Relaxed surfaces of YTlSe2 (R-3m)

Miller indices refer to the conventional cell with roughly a = 4.1 Å, c = 23.2 Å. A slab's termination, or an adsorbate's site, needn't be the most stable one. Unless it was free, the lattice is the bulk crystal's, which may come from another functional.

A (0001) slab (8 Se, 4 Tl and 4 Y atoms), relaxed in r2SCAN+rVV10:
16
Lattice="4.1407 0 0 0 7.172 0 0 0 30.6846" pbc="T T F"
Tl 0 0.083 8.023
Se 0 2.382 9.923
Se 2.07 5.993 9.88
Y 2.07 1.212 11.495
Y 0 4.762 11.482
Se 2.07 3.608 13.075
Se 0 7.148 13.08
Tl 2.07 5.986 15.303
Tl 0 2.381 15.382
Se 2.07 1.22 17.605
Se 0 4.759 17.609
Y 2.07 3.606 19.202
Y 0 7.156 19.19
Se 0 2.374 20.805
Se 2.07 5.985 20.762
Tl 2.07 1.112 22.662

A (0001) slab (4 Se, 2 Tl and 2 Y atoms), relaxed in r2SCAN+rVV10 with the first 3 atoms held:
8
Lattice="4.1407 0 0 -2.0704 3.586 0 0 0 28.4255" pbc="T T F"
Tl 0 0 13.083
Se 0 2.391 15.342
Y 2.07 1.195 16.929
Se 0 0 8.005
Y 0 2.391 9.393
Se 2.07 1.195 11.159
Se 0 0 18.634
Tl 0 2.391 20.666
